Relaxed point defects in CdSnO3 (R-3)

Each is one defect in a periodic cell, named by the atoms that it adds and removes. Nearby atoms may have rearranged, and its site needn't be the most stable one. Unless it was free, the lattice is the bulk crystal's, which may come from another functional.

One O vacancy (Cd12O35Sn12, charge +1, atomic moments summing to 0.6 μB), loosely relaxed in r2SCAN:
59
Lattice="2.7379 7.9037 -5.0068 8.2138 1.5807 5.0068 8.2138 -1.5807 -5.0068" pbc="T T T"
Cd 10.977 6.374 -8.042
Cd 10.961 3.139 -7.082
O 9.851 1.458 -6.157
O 7.518 3.06 -6.175
O 12.498 6.102 -6.192
O 7.099 6.186 -6.15
Sn 8.174 4.727 -5.186
Sn 13.686 4.711 -5.213
Sn 8.221 1.579 -4.827
Sn 5.453 6.336 -4.802
Sn 16.418 6.32 -4.813
Sn 11.036 6.392 -4.734
O 9.205 6.062 -3.957
O 9.346 0.176 -3.852
O 14.374 3.247 -3.871
O 8.896 3.265 -3.859
O 12.048 4.867 -3.867
O 14.601 6.072 -3.882
O 6.441 1.321 -3.845
O 11.907 1.317 -3.844
O 6.594 4.902 -3.849
O 3.653 6.081 -3.842
O 6.153 8 -3.835
O 17.12 7.983 -3.825
O 11.69 8.051 -3.83
Cd 5.478 3.139 -2.996
Cd 10.949 3.128 -2.981
Cd 8.21 7.887 -2.987
Cd 13.749 7.924 -2.954
Cd 5.493 0.009 -2.004
Cd 10.961 -0.025 -2.009
Cd 8.211 4.724 -1.986
Cd 13.672 4.738 -2.031
O 4.532 1.825 -1.157
O 10.018 1.809 -1.154
O 7.087 2.997 -1.17
O 4.762 4.63 -1.155
O 10.267 4.642 -1.168
O 7.267 6.563 -1.164
O 9.82 7.736 -1.175
O 7.559 -0.151 -1.139
O 2.039 -0.088 -1.132
O 13.004 -0.099 -1.131
O 15.488 1.825 -1.149
O 12.582 3.01 -1.15
O 12.747 6.579 -1.146
Sn 2.744 1.59 -0.189
Sn 8.22 1.6 -0.204
Sn 13.694 1.582 -0.18
Sn 10.943 6.321 -0.209
Sn 5.475 3.143 0.195
Sn 10.959 3.161 0.188
O 6.597 1.699 1.134
O 9.154 2.934 1.129
O 11.639 4.851 1.14
O 12.08 1.749 1.165
O 9.332 6.488 1.177
Cd 8.207 4.738 2.013
Cd 8.207 1.585 2.987

One Sn vacancy (Cd12O36Sn11, charge -4), relaxed in r2SCAN:
59
Lattice="2.7379 7.9037 -5.0068 8.2138 1.5807 5.0068 8.2138 -1.5807 -5.0068" pbc="T T T"
Cd 10.947 6.318 -7.589
Cd 10.968 3.14 -7.033
O 9.854 4.815 -6.351
O 12.787 6.168 -6.352
O 9.836 1.394 -6.173
O 7.084 6.146 -6.151
O 7.507 3.034 -6.118
Sn 8.293 4.763 -5.155
Sn 13.607 4.839 -5.155
Sn 8.208 1.54 -4.811
Sn 5.482 6.322 -4.808
Sn 16.453 6.328 -4.827
O 9.316 0.092 -3.881
O 6.384 1.352 -3.908
O 11.879 1.374 -3.866
O 14.462 3.249 -3.897
O 6.494 4.81 -3.909
O 3.666 6.106 -3.873
O 6.259 8.004 -3.913
O 17.154 8.004 -3.873
O 8.891 3.17 -3.842
O 14.707 6.127 -3.821
O 12.26 4.847 -3.683
O 8.999 5.907 -3.679
O 11.599 8.201 -3.725
Cd 10.936 3.314 -3.068
Cd 8.35 7.823 -3.05
Cd 5.481 3.137 -2.96
Cd 13.574 7.831 -3.049
Cd 5.4 -0.028 -2
Cd 11.003 0.038 -2.038
Cd 8.178 4.75 -1.969
Cd 13.712 4.729 -2
O 7.427 0.111 -1.375
O 13.052 -0.087 -1.18
O 10.01 1.833 -1.167
O 15.481 1.804 -1.161
O 4.501 1.872 -1.173
O 2.082 -0.087 -1.148
O 7.106 3.022 -1.145
O 12.584 2.975 -1.129
O 4.783 4.669 -1.135
O 10.299 4.652 -1.149
O 7.264 6.574 -1.086
O 12.747 6.582 -1.145
O 9.855 7.766 -1.148
Sn 8.195 1.474 -0.186
Sn 2.74 1.575 -0.167
Sn 13.692 1.559 -0.167
Sn 10.967 6.335 -0.2
Sn 10.932 3.148 0.166
Sn 5.488 3.203 0.18
O 6.524 1.755 1.139
O 9.131 3.021 1.08
O 11.646 4.826 1.148
O 9.336 6.44 1.098
O 12.04 1.712 1.164
Cd 8.221 4.779 2.037
Cd 8.238 1.603 2.965

One Sn vacancy (Cd12O36Sn11, charge -3, atomic moments summing to 0.9 μB), loosely relaxed in r2SCAN:
59
Lattice="2.7379 7.9037 -5.0068 8.2138 1.5807 5.0068 8.2138 -1.5807 -5.0068" pbc="T T T"
Cd 10.944 6.323 -7.624
Cd 10.972 3.136 -7.038
O 9.868 4.827 -6.339
O 12.766 6.172 -6.331
O 9.832 1.402 -6.17
O 7.505 3.038 -6.126
O 7.089 6.148 -6.145
Sn 8.28 4.751 -5.18
Sn 13.626 4.827 -5.173
Sn 8.207 1.541 -4.808
Sn 5.483 6.327 -4.81
Sn 16.458 6.326 -4.824
O 9.316 0.095 -3.877
O 6.385 1.357 -3.906
O 11.875 1.373 -3.865
O 14.439 3.261 -3.884
O 6.537 4.84 -3.881
O 3.673 6.1 -3.872
O 6.248 8.006 -3.901
O 17.154 8.003 -3.874
O 8.883 3.189 -3.846
O 14.699 6.111 -3.83
O 12.247 4.843 -3.699
O 9.008 5.924 -3.696
O 11.599 8.199 -3.723
Cd 10.929 3.289 -3.057
Cd 5.483 3.143 -2.963
Cd 13.588 7.829 -3.046
Cd 8.332 7.853 -3.039
Cd 5.399 -0.023 -2.008
Cd 10.998 0.043 -2.037
Cd 8.183 4.743 -1.969
Cd 13.711 4.718 -2.006
O 7.428 0.098 -1.359
O 2.083 -0.091 -1.152
O 13.048 -0.092 -1.173
O 10.005 1.832 -1.163
O 15.481 1.812 -1.164
O 4.503 1.871 -1.17
O 10.289 4.647 -1.151
O 9.856 7.759 -1.155
O 7.107 3.029 -1.138
O 12.581 2.978 -1.137
O 4.787 4.668 -1.138
O 7.272 6.571 -1.102
O 12.759 6.568 -1.139
Sn 8.192 1.485 -0.192
Sn 2.736 1.576 -0.171
Sn 13.694 1.562 -0.171
Sn 10.968 6.33 -0.2
Sn 10.935 3.145 0.168
Sn 5.478 3.2 0.183
O 6.533 1.761 1.142
O 9.134 2.995 1.096
O 11.651 4.823 1.143
O 9.336 6.437 1.103
O 12.041 1.705 1.159
Cd 8.224 4.769 2.034
Cd 8.235 1.605 2.98

One interstitial Sn atom (Cd12O36Sn13, charge +4), loosely relaxed in r2SCAN:
61
Lattice="2.7379 7.9037 -5.0068 8.2138 1.5807 5.0068 8.2138 -1.5807 -5.0068" pbc="T T T"
Cd 10.827 6.373 -8.052
Cd 10.836 3.078 -7.016
O 7.189 6.057 -6.291
O 10.057 4.968 -6.169
O 12.768 6.022 -6.189
O 9.793 1.41 -6.139
O 7.52 3.038 -6.104
Sn 5.487 6.324 -5.293
Sn 8.256 4.697 -5.204
Sn 8.209 1.533 -4.78
Sn 10.883 6.31 -4.822
Sn 16.441 6.299 -4.83
Sn 13.66 4.688 -4.744
O 6.43 1.244 -3.856
O 11.896 1.297 -3.879
O 6.378 4.979 -3.853
O 9.083 6.043 -3.858
O 11.627 7.969 -3.926
O 17.058 7.974 -3.892
O 9.374 0.096 -3.83
O 8.854 3.248 -3.823
O 3.857 6.17 -3.849
O 6.148 7.765 -3.838
O 14.306 3.107 -3.719
O 11.958 4.951 -3.744
O 14.742 6.018 -3.723
Cd 13.694 7.898 -3.317
Cd 5.48 2.993 -3.019
Cd 10.941 3.121 -2.973
Cd 8.306 7.938 -3.017
Sn 5.469 6.292 -2.518
Cd 5.472 -0.02 -2.052
Cd 10.928 0.105 -2.006
Cd 8.328 4.636 -1.975
Cd 13.67 4.696 -1.715
O 2.103 0.002 -1.309
O 12.618 6.576 -1.308
O 12.961 -0.192 -1.18
O 7.559 -0.143 -1.2
O 9.985 1.857 -1.167
O 7.039 3.009 -1.195
O 12.54 2.953 -1.159
O 4.788 4.822 -1.191
O 7.075 6.416 -1.182
O 9.825 7.724 -1.155
O 4.517 1.806 -1.145
O 15.496 1.786 -1.142
O 10.31 4.616 -1.135
Sn 13.685 1.532 -0.241
Sn 2.716 1.603 -0.205
Sn 8.204 1.573 -0.242
Sn 10.923 6.29 -0.195
Sn 5.481 3.086 0.185
Sn 10.941 3.157 0.222
O 6.619 1.699 1.115
O 12.088 1.738 1.142
O 9.13 2.902 1.122
O 9.322 6.444 1.134
O 11.663 4.88 1.165
Cd 8.201 4.692 2.054
Cd 8.208 1.573 2.935

One interstitial Sn atom (Cd12O36Sn13, charge +2), loosely relaxed in r2SCAN:
61
Lattice="2.7379 7.9037 -5.0068 8.2138 1.5807 5.0068 8.2138 -1.5807 -5.0068" pbc="T T T"
Cd 10.822 6.346 -8.051
Cd 10.851 3.065 -7.009
O 7.204 6.06 -6.311
O 10.062 4.964 -6.175
O 9.802 1.39 -6.136
O 7.544 3.019 -6.12
O 12.754 6.046 -6.136
Sn 5.495 6.316 -5.31
Sn 8.259 4.691 -5.212
Sn 8.213 1.521 -4.781
Sn 10.894 6.317 -4.827
Sn 16.434 6.292 -4.832
Sn 13.655 4.692 -4.714
O 6.424 1.248 -3.864
O 11.887 1.285 -3.867
O 6.398 4.963 -3.888
O 9.09 6.044 -3.865
O 3.851 6.167 -3.886
O 6.159 7.775 -3.877
O 11.607 7.991 -3.918
O 17.055 7.971 -3.897
O 9.365 0.079 -3.828
O 8.86 3.235 -3.823
O 14.305 3.106 -3.683
O 11.945 4.952 -3.718
O 14.746 6.02 -3.692
Cd 13.681 7.893 -3.312
Cd 5.495 3.012 -3.023
Cd 10.943 3.117 -2.972
Cd 8.298 7.94 -3.027
Sn 5.467 6.294 -2.508
Cd 5.468 -0.01 -2.056
Cd 10.914 0.093 -2.003
Cd 8.326 4.659 -1.989
Cd 13.681 4.693 -1.703
O 2.105 -0.005 -1.337
O 12.623 6.57 -1.334
O 12.955 -0.187 -1.185
O 7.553 -0.13 -1.208
O 4.52 1.82 -1.159
O 9.984 1.861 -1.164
O 12.535 2.948 -1.159
O 7.043 3.027 -1.197
O 9.811 7.719 -1.173
O 15.498 1.776 -1.141
O 10.304 4.621 -1.129
O 4.775 4.813 -1.14
O 7.086 6.42 -1.136
Sn 13.683 1.526 -0.245
Sn 2.726 1.579 -0.201
Sn 8.195 1.585 -0.245
Sn 10.93 6.3 -0.199
Sn 5.469 3.105 0.183
Sn 10.938 3.161 0.226
O 6.606 1.712 1.109
O 12.084 1.737 1.139
O 9.124 2.912 1.123
O 9.341 6.456 1.149
O 11.669 4.874 1.165
Cd 8.207 4.709 2.049
Cd 8.205 1.566 2.935

One interstitial Sn atom (Cd12O36Sn13, charge +3, atomic moments summing to 0.7 μB), loosely relaxed in r2SCAN:
61
Lattice="2.7379 7.9037 -5.0068 8.2138 1.5807 5.0068 8.2138 -1.5807 -5.0068" pbc="T T T"
Cd 10.821 6.359 -8.051
Cd 10.844 3.068 -7.012
O 7.198 6.057 -6.298
O 10.062 4.966 -6.174
O 12.761 6.034 -6.165
O 9.797 1.398 -6.137
O 7.533 3.028 -6.112
Sn 5.492 6.316 -5.298
Sn 8.262 4.693 -5.209
Sn 8.212 1.526 -4.781
Sn 10.889 6.316 -4.826
Sn 16.436 6.295 -4.832
Sn 13.659 4.691 -4.728
O 6.427 1.246 -3.861
O 11.891 1.293 -3.874
O 6.389 4.973 -3.864
O 9.088 6.043 -3.862
O 3.855 6.169 -3.863
O 6.153 7.771 -3.855
O 11.616 7.981 -3.922
O 17.055 7.972 -3.896
O 9.369 0.085 -3.828
O 8.857 3.241 -3.824
O 14.304 3.107 -3.701
O 11.951 4.953 -3.733
O 14.743 6.021 -3.707
Cd 13.686 7.897 -3.311
Cd 5.489 3.003 -3.023
Cd 10.943 3.121 -2.972
Cd 8.305 7.939 -3.023
Sn 5.467 6.295 -2.514
Cd 5.468 -0.015 -2.055
Cd 10.921 0.102 -2.004
Cd 8.326 4.649 -1.985
Cd 13.677 4.693 -1.712
O 2.107 -0.005 -1.322
O 12.621 6.57 -1.318
O 12.959 -0.19 -1.185
O 7.554 -0.135 -1.204
O 4.518 1.813 -1.152
O 9.982 1.86 -1.166
O 7.041 3.02 -1.197
O 12.537 2.951 -1.16
O 4.782 4.82 -1.168
O 7.078 6.42 -1.161
O 9.819 7.722 -1.163
O 15.496 1.781 -1.142
O 10.306 4.618 -1.13
Sn 13.682 1.529 -0.244
Sn 2.721 1.589 -0.201
Sn 8.198 1.58 -0.244
Sn 10.926 6.295 -0.196
Sn 5.475 3.096 0.183
Sn 10.94 3.156 0.225
O 6.612 1.707 1.112
O 12.086 1.735 1.14
O 9.127 2.907 1.124
O 9.33 6.45 1.142
O 11.665 4.876 1.164
Cd 8.202 4.7 2.052
Cd 8.208 1.57 2.935

O in place of one Cd atom (Cd11O37Sn12, charge +2), loosely relaxed in r2SCAN:
60
Lattice="2.7379 7.9037 -5.0068 8.2138 1.5807 5.0068 8.2138 -1.5807 -5.0068" pbc="T T T"
O 11.329 6.32 -8.324
Cd 10.876 3.158 -6.976
O 7.533 3.1 -6.222
O 7.139 6.151 -6.219
O 10.031 4.928 -6.093
O 12.65 6.2 -6.131
O 9.821 1.335 -5.958
Sn 8.238 4.747 -5.197
Sn 13.684 4.735 -5.17
Sn 8.11 1.645 -4.894
Sn 10.959 6.345 -4.895
Sn 5.595 6.369 -4.885
Sn 16.403 6.345 -4.786
O 11.84 1.271 -3.876
O 6.409 1.356 -3.884
O 6.567 4.914 -3.862
O 9.159 6.079 -3.855
O 3.591 6.73 -3.864
O 6.223 8.02 -3.884
O 17.101 8.039 -3.917
O 9.153 -0.473 -3.814
O 8.863 3.203 -3.843
O 14.321 3.263 -3.828
O 12.061 4.94 -3.832
O 14.63 6.085 -3.816
O 11.651 8.004 -3.818
Cd 13.72 7.957 -3.074
Cd 5.47 3.167 -2.969
Cd 10.956 3.184 -3.029
Cd 8.284 7.913 -2.97
Cd 5.665 -0.098 -2.094
Cd 10.964 -0.007 -2.004
Cd 8.173 4.748 -2.047
Cd 13.65 4.844 -2.013
O 2.139 -0.095 -1.215
O 12.999 -0.091 -1.17
O 4.67 1.803 -1.204
O 10.03 1.825 -1.156
O 15.493 1.836 -1.174
O 12.586 3.068 -1.173
O 10.233 4.598 -1.188
O 7.56 -0.037 -1.094
O 7.127 3.054 -1.111
O 4.748 4.645 -1.147
O 7.288 6.568 -1.105
O 9.829 7.778 -1.131
O 12.669 6.639 -0.931
Sn 2.913 1.532 -0.306
Sn 10.824 6.256 -0.252
Sn 8.235 1.61 -0.157
Sn 13.677 1.607 -0.241
Sn 5.496 3.163 0.199
Sn 10.968 3.178 0.178
O 12.1 1.784 1.138
O 6.609 1.781 1.21
O 9.198 2.948 1.178
O 11.593 4.936 1.176
O 9.352 6.506 1.179
Cd 8.167 4.748 1.953
Cd 8.253 1.582 2.993

O in place of one Cd atom (Cd11O37Sn12, charge +1, atomic moments summing to 0.9 μB), loosely relaxed in r2SCAN:
60
Lattice="2.7379 7.9037 -5.0068 8.2138 1.5807 5.0068 8.2138 -1.5807 -5.0068" pbc="T T T"
O 11.316 6.37 -8.412
Cd 10.889 3.167 -6.973
O 7.531 3.084 -6.201
O 7.145 6.132 -6.215
O 10.029 4.923 -6.083
O 12.667 6.191 -6.077
O 9.824 1.341 -5.987
Sn 8.248 4.736 -5.184
Sn 13.693 4.738 -5.154
Sn 8.11 1.604 -4.885
Sn 10.974 6.34 -4.892
Sn 5.605 6.383 -4.892
Sn 16.413 6.367 -4.78
O 9.186 -0.391 -3.888
O 11.839 1.28 -3.896
O 6.396 1.357 -3.887
O 6.564 4.914 -3.861
O 3.626 6.761 -3.855
O 6.245 8.023 -3.902
O 17.054 8.051 -3.911
O 8.857 3.18 -3.84
O 14.326 3.254 -3.825
O 12.059 4.923 -3.806
O 9.169 6.065 -3.847
O 14.647 6.061 -3.784
O 11.643 8.01 -3.808
Cd 13.725 7.947 -3.091
Cd 5.473 3.162 -2.973
Cd 10.952 3.168 -3.022
Cd 8.289 7.91 -2.971
Cd 5.666 -0.114 -2.104
Cd 10.938 -0.036 -2.002
Cd 8.174 4.759 -2.04
Cd 13.65 4.832 -1.998
O 2.145 -0.099 -1.242
O 12.99 -0.103 -1.196
O 4.66 1.801 -1.208
O 10.021 1.825 -1.155
O 15.476 1.833 -1.19
O 12.579 3.066 -1.164
O 10.234 4.614 -1.176
O 7.562 -0.039 -1.087
O 7.126 3.052 -1.118
O 4.754 4.645 -1.145
O 7.297 6.565 -1.082
O 9.838 7.785 -1.128
O 12.671 6.639 -0.927
Sn 2.899 1.526 -0.309
Sn 8.228 1.604 -0.153
Sn 13.661 1.58 -0.237
Sn 10.823 6.275 -0.241
Sn 5.494 3.165 0.194
Sn 10.959 3.181 0.178
O 12.073 1.795 1.139
O 6.604 1.781 1.198
O 9.186 2.958 1.171
O 11.596 4.942 1.176
O 9.357 6.511 1.192
Cd 8.166 4.759 1.964
Cd 8.252 1.585 3

O in place of one Cd atom (Cd11O37Sn12, charge -1, atomic moments summing to 0.9 μB), loosely relaxed in r2SCAN:
60
Lattice="2.7379 7.9037 -5.0068 8.2138 1.5807 5.0068 8.2138 -1.5807 -5.0068" pbc="T T T"
Cd 10.964 3.34 -7.077
O 7.513 3.106 -6.175
O 9.855 1.441 -6.096
O 9.96 4.955 -6.07
O 7.086 6.194 -6.106
O 12.634 6.161 -6.072
Sn 13.689 4.723 -5.149
Sn 8.194 4.763 -5.145
Sn 8.15 1.626 -4.89
Sn 10.952 6.324 -4.888
Sn 5.449 6.322 -4.79
Sn 16.438 6.309 -4.798
O 6.4 1.345 -3.897
O 11.848 1.299 -3.887
O 3.715 5.965 -3.858
O 6.138 8.03 -3.872
O 17.005 8.001 -3.88
O 8.52 -1.056 -3.821
O 9.254 0.136 -3.765
O 8.854 3.205 -3.825
O 14.36 3.237 -3.816
O 6.582 4.887 -3.82
O 12.036 4.875 -3.836
O 14.654 6.036 -3.808
O 9.163 6.072 -3.81
O 11.641 7.983 -3.815
Cd 5.464 3.149 -2.954
Cd 10.931 3.153 -3.001
Cd 8.212 7.895 -2.989
Cd 13.704 7.883 -2.987
Cd 5.627 -0.14 -2.095
Cd 10.905 -0.077 -1.985
Cd 8.221 4.748 -1.993
Cd 13.658 4.729 -2.014
O 2.052 -0.082 -1.157
O 12.994 -0.131 -1.204
O 4.632 1.77 -1.167
O 15.472 1.852 -1.187
O 12.571 2.972 -1.178
O 12.757 6.57 -1.184
O 7.503 -0.043 -1.05
O 10 1.808 -1.144
O 7.128 3.033 -1.095
O 4.775 4.619 -1.11
O 10.277 4.627 -1.146
O 7.265 6.548 -1.121
O 9.831 7.716 -1.144
Sn 2.826 1.571 -0.286
Sn 13.668 1.538 -0.207
Sn 10.974 6.304 -0.18
Sn 8.22 1.583 -0.122
Sn 5.483 3.149 0.211
Sn 10.955 3.14 0.182
O 12.044 1.719 1.145
O 9.324 6.429 1.148
O 6.586 1.761 1.222
O 9.178 2.909 1.185
O 11.643 4.79 1.156
Cd 8.222 4.733 2.001
Cd 8.2 1.548 3.063

O in place of one Sn atom (Cd12O37Sn11, charge +2, atomic moments summing to 3.4 μB), loosely relaxed in r2SCAN:
60
Lattice="2.7379 7.9037 -5.0068 8.2138 1.5807 5.0068 8.2138 -1.5807 -5.0068" pbc="T T T"
Cd 10.949 6.253 -7.88
Cd 10.958 3.091 -7.037
O 9.976 4.913 -6.3
O 12.641 6.184 -6.293
O 9.794 1.404 -6.161
O 7.51 3.03 -6.165
O 7.145 6.181 -6.136
Sn 8.267 4.7 -5.312
Sn 13.685 4.784 -5.28
Sn 8.198 1.571 -4.79
Sn 5.5 6.304 -4.803
Sn 16.436 6.317 -4.787
O 10.821 6.56 -4.183
O 9.293 0.112 -3.862
O 8.903 3.313 -3.875
O 14.369 3.271 -3.897
O 3.705 6.032 -3.866
O 14.609 6.081 -3.895
O 9.531 6.394 -3.871
O 6.16 7.997 -3.866
O 17.128 8.006 -3.862
O 11.852 1.312 -3.847
O 6.392 1.358 -3.829
O 12.273 4.582 -3.783
O 6.761 4.969 -3.848
O 11.343 7.775 -3.813
Cd 5.496 3.234 -3.017
Cd 10.889 3.108 -2.937
Cd 13.675 7.829 -2.949
Cd 8.15 8.031 -2.91
Cd 5.345 0.036 -2.063
Cd 10.945 0.034 -2.056
Cd 8.189 4.733 -1.98
Cd 13.693 4.666 -1.982
O 7.483 0.101 -1.413
O 2.064 -0.144 -1.173
O 4.48 1.86 -1.165
O 15.428 1.872 -1.151
O 7.059 3.033 -1.163
O 4.815 4.655 -1.213
O 12.779 6.538 -1.16
O 7.301 6.591 -1.186
O 12.974 -0.103 -1.134
O 9.955 1.783 -1.087
O 12.527 2.971 -1.121
O 10.23 4.619 -1.14
O 9.847 7.754 -1.145
Sn 2.703 1.561 -0.202
Sn 8.139 1.634 -0.197
Sn 13.661 1.566 -0.168
Sn 10.959 6.305 -0.196
Sn 10.926 3.132 0.23
Sn 5.408 3.183 0.17
O 6.555 1.75 1.126
O 11.638 4.813 1.144
O 9.312 6.425 1.132
O 12.007 1.663 1.167
O 9.135 2.789 1.224
Cd 8.203 4.713 2.026
Cd 8.182 1.635 3.136

O in place of one Sn atom (Cd12O37Sn11, charge -2), loosely relaxed in r2SCAN:
60
Lattice="2.7379 7.9037 -5.0068 8.2138 1.5807 5.0068 8.2138 -1.5807 -5.0068" pbc="T T T"
Cd 10.909 6.323 -7.642
O 9.896 4.776 -6.411
O 12.711 6.184 -6.337
O 9.801 1.354 -6.184
O 7.473 3.003 -6.167
O 7.155 6.14 -6.146
Sn 8.321 4.676 -5.276
Sn 13.586 4.834 -5.261
Sn 8.191 1.504 -4.831
Sn 5.539 6.316 -4.81
Sn 16.418 6.321 -4.816
O 9.311 0.073 -3.879
O 11.86 1.342 -3.865
O 6.37 1.365 -3.924
O 8.862 3.172 -3.883
O 14.204 3.343 -3.853
O 3.714 6.099 -3.898
O 14.591 6.064 -3.858
O 6.316 7.991 -3.914
O 17.104 7.996 -3.87
O 6.733 4.936 -3.838
O 11.819 4.865 -3.823
O 10.883 6.088 -3.81
O 9.434 5.807 -3.741
O 11.66 8.309 -3.696
Cd 5.549 3.201 -2.999
Cd 8.337 7.849 -2.988
Cd 13.632 7.88 -3.033
Cd 10.852 3.082 -2.938
Cd 2.737 4.636 -2.07
Cd 5.412 0.032 -2.003
Cd 10.963 0.021 -2.027
Cd 13.635 4.711 -2.006
Cd 8.231 4.724 -1.925
O 7.431 0.103 -1.341
O 13 -0.104 -1.155
O 15.431 1.805 -1.186
O 4.474 1.905 -1.198
O 12.54 2.98 -1.153
O 4.772 4.675 -1.175
O 10.317 4.672 -1.161
O 12.797 6.556 -1.153
O 9.831 7.768 -1.178
O 2.116 -0.117 -1.144
O 9.997 1.846 -1.139
O 7.077 3.055 -1.127
O 7.273 6.564 -1.138
Sn 8.175 1.502 -0.176
Sn 2.733 1.559 -0.177
Sn 13.655 1.562 -0.175
Sn 10.98 6.367 -0.215
Sn 5.439 3.196 0.165
Sn 10.912 3.182 0.209
O 6.498 1.763 1.135
O 9.08 3.1 1.058
O 11.695 4.86 1.125
O 9.307 6.427 1.065
O 12.035 1.749 1.171
Cd 8.106 4.807 2.002
Cd 8.259 1.643 2.993

O in place of one Sn atom (Cd12O37Sn11, charge -4), loosely relaxed in r2SCAN:
60
Lattice="2.7379 7.9037 -5.0068 8.2138 1.5807 5.0068 8.2138 -1.5807 -5.0068" pbc="T T T"
Cd 10.931 6.367 -7.615
Cd 10.995 3.22 -6.985
O 9.702 4.855 -6.556
O 12.759 6.178 -6.362
O 9.845 1.446 -6.169
O 7.059 6.181 -6.167
O 7.506 3.054 -6.146
Sn 8.299 4.803 -5.187
Sn 13.599 4.867 -5.175
Sn 8.194 1.572 -4.836
Sn 5.475 6.352 -4.814
Sn 16.47 6.35 -4.839
O 11.631 4.361 -4.432
O 9.304 0.133 -3.889
O 11.887 1.347 -3.865
O 6.363 1.381 -3.94
O 14.304 3.34 -3.858
O 6.507 4.843 -3.939
O 3.655 6.132 -3.881
O 6.246 8.028 -3.915
O 17.168 8.046 -3.917
O 8.823 3.203 -3.846
O 14.738 6.147 -3.839
O 9.007 5.959 -3.724
O 11.579 8.268 -3.71
O 12.288 5.412 -3.532
Cd 13.547 7.817 -3.073
Cd 8.357 7.867 -3.08
Cd 5.505 3.168 -2.977
Cd 10.822 3.109 -2.89
Cd 5.389 -0.015 -2.014
Cd 11.016 0.007 -2.043
Cd 8.175 4.804 -2.013
Cd 13.702 4.734 -1.922
O 7.416 0.161 -1.384
O 4.882 4.67 -1.251
O 2.067 -0.056 -1.151
O 13.057 -0.066 -1.199
O 4.497 1.893 -1.188
O 15.457 1.856 -1.198
O 9.859 7.781 -1.167
O 10.02 1.815 -1.112
O 12.543 2.995 -1.136
O 7.133 3.079 -1.118
O 10.295 4.649 -1.145
O 7.259 6.602 -1.101
O 12.747 6.605 -1.136
Sn 8.17 1.515 -0.174
Sn 2.733 1.601 -0.182
Sn 13.675 1.582 -0.186
Sn 10.964 6.349 -0.205
Sn 5.461 3.246 0.15
Sn 10.914 3.177 0.226
O 6.503 1.822 1.139
O 9.101 3.079 1.101
O 9.327 6.434 1.059
O 12.031 1.722 1.164
O 11.654 4.855 1.151
Cd 8.159 4.844 2.011
Cd 8.227 1.646 2.981

O in place of one Sn atom (Cd12O37Sn11, charge -6), relaxed in r2SCAN:
60
Lattice="2.7379 7.9037 -5.0068 8.2138 1.5807 5.0068 8.2138 -1.5807 -5.0068" pbc="T T T"
O 9.293 4.33 -7.838
Cd 10.74 6.115 -7.346
Cd 10.999 3.193 -7.007
O 12.707 6.222 -6.36
O 9.846 1.448 -6.1
O 7.538 3.081 -5.968
O 7.24 6.185 -6.022
O 10.277 4.591 -5.447
Sn 13.656 4.965 -5.154
Sn 8.349 4.773 -4.967
Sn 5.537 6.367 -4.793
Sn 8.206 1.56 -4.688
Sn 16.612 6.299 -4.62
O 6.348 1.419 -3.856
O 14.535 3.33 -3.854
O 6.495 4.867 -3.853
O 3.722 6.063 -3.889
O 6.283 8.072 -3.888
O 17.197 8.193 -3.858
O 9.335 0.095 -3.841
O 11.872 1.493 -3.836
O 14.763 6.227 -3.802
O 8.757 3.141 -3.585
O 12.431 5.055 -3.604
O 11.516 8.219 -3.622
Cd 10.909 3.608 -3.412
O 8.955 5.948 -3.447
Cd 13.528 7.843 -3.096
Cd 5.506 3.218 -2.902
Cd 16.564 3.378 -2.885
Cd 8.347 7.901 -2.887
Cd 5.357 0.051 -2.027
Cd 11.024 0.061 -2.015
Cd 13.795 4.724 -1.945
Cd 8.277 4.852 -1.645
O 10.597 4.576 -1.351
O 7.365 0.083 -1.261
O 12.842 6.638 -1.161
O 13.086 -0.071 -1.126
O 2.171 -0.036 -1.145
O 9.983 1.748 -1.06
O 15.518 1.903 -1.132
O 4.514 1.957 -1.126
O 12.649 2.968 -1.129
O 7.114 3.057 -1.071
O 4.822 4.747 -1.073
O 7.188 6.776 -1.139
O 9.971 7.905 -1.021
Sn 11.034 6.305 -0.269
Sn 13.709 1.59 -0.166
Sn 8.168 1.484 -0.116
Sn 2.759 1.64 -0.114
Sn 10.944 3.156 0.104
Sn 5.509 3.294 0.255
O 9.12 5.848 0.294
O 9.159 3.049 1.106
O 11.663 4.833 1.138
O 12.012 1.737 1.173
O 6.502 1.816 1.209
Cd 8.293 1.721 3.028

O in place of one Sn atom (Cd12O37Sn11, charge +1, atomic moments summing to 0.8 μB), loosely relaxed in r2SCAN:
60
Lattice="2.7379 7.9037 -5.0068 8.2138 1.5807 5.0068 8.2138 -1.5807 -5.0068" pbc="T T T"
Cd 10.927 6.317 -7.748
Cd 10.956 3.079 -7.054
O 12.746 6.16 -6.356
O 9.985 4.857 -6.283
O 9.782 1.385 -6.193
O 7.525 3.043 -6.164
O 7.143 6.185 -6.135
Sn 8.281 4.72 -5.298
Sn 13.701 4.773 -5.243
Sn 8.192 1.567 -4.807
Sn 5.499 6.311 -4.793
Sn 16.45 6.323 -4.779
O 10.783 6.592 -4.29
O 9.296 0.114 -3.878
O 11.839 1.345 -3.873
O 6.367 1.391 -3.895
O 8.896 3.302 -3.872
O 14.318 3.28 -3.855
O 3.696 6.053 -3.861
O 14.63 6.077 -3.873
O 6.187 8.015 -3.888
O 17.146 8.011 -3.869
O 12.198 4.747 -3.778
O 6.763 4.979 -3.827
O 9.54 6.311 -3.807
O 11.346 7.745 -3.749
Cd 10.898 3.149 -2.966
Cd 5.497 3.226 -3.011
Cd 13.678 7.833 -2.948
Cd 8.178 7.994 -2.919
Cd 10.968 0.08 -2.073
Cd 5.431 0.051 -2.03
Cd 8.201 4.723 -1.969
Cd 13.707 4.665 -1.966
O 7.467 0.022 -1.298
O 2.056 -0.153 -1.18
O 4.471 1.875 -1.179
O 15.423 1.865 -1.174
O 4.799 4.67 -1.177
O 7.303 6.582 -1.169
O 12.987 -0.105 -1.134
O 9.95 1.799 -1.121
O 12.511 2.964 -1.145
O 7.051 3.06 -1.148
O 10.242 4.623 -1.147
O 12.787 6.528 -1.136
O 9.847 7.753 -1.14
Sn 8.104 1.56 -0.261
Sn 2.695 1.559 -0.22
Sn 13.662 1.574 -0.169
Sn 10.962 6.308 -0.188
Sn 10.906 3.117 0.215
Sn 5.415 3.178 0.174
O 6.543 1.749 1.14
O 11.633 4.8 1.141
O 9.303 6.401 1.12
O 12.011 1.668 1.163
O 9.108 2.748 1.184
Cd 8.191 4.685 2
Cd 8.172 1.628 3.103
